Relaxed crystal structures

HgZn2Se3 (Cc), relaxed in r2SCAN+rVV10:
{"group": "Cc", "cell": {"a": 7.094, "b": 12.335, "c": 7.073, "beta": 109.09}, "sites": [["Hg", "4a", 0, 0.0873, 0], ["Zn", "4a", 0.0025, 0.417, 0.0037], ["Zn", "4a", 0.0034, 0.2545, 0.5056], ["Se", "4a", 0.1055, 0.4184, 0.3698], ["Se", "4a", 0.1379, 0.2629, 0.8726], ["Se", "4a", 0.1405, 0.0947, 0.3961]]}

BaZn2O3 (Immm), relaxed in r2SCAN+rVV10:
{"group": "Immm", "cell": {"a": 3.516, "b": 4.294, "c": 10.432}, "sites": [["Ba", "2a", 0, 0, 0], ["Zn", "4i", 0, 0, 0.3111], ["O", "2c", 0.5, 0.5, 0], ["O", "4j", 0.5, 0, 0.2141]]}

Zn2BeO3 (Imm2), relaxed in r2SCAN+rVV10:
{"group": "Imm2", "cell": {"a": 2.974, "b": 9.083, "c": 4.363}, "sites": [["Zn", "4d", 0, 0.3381, 0], ["Be", "2a", 0, 0, 0.0019], ["O", "2b", 0, 0.5, 0.2978], ["O", "4d", 0, 0.1483, 0.2109]]}

Zn2BeO3 (Cmc21), relaxed in r2SCAN+rVV10:
{"group": "Cmc2_1", "cell": {"a": 9.161, "b": 5.28, "c": 4.842}, "sites": [["Zn", "8b", 0.1598, 0.1759, 0], ["Be", "4a", 0, 0.3441, 0.503], ["O", "4a", 0, 0.3787, 0.845], ["O", "8b", 0.1469, 0.1862, 0.4085]]}
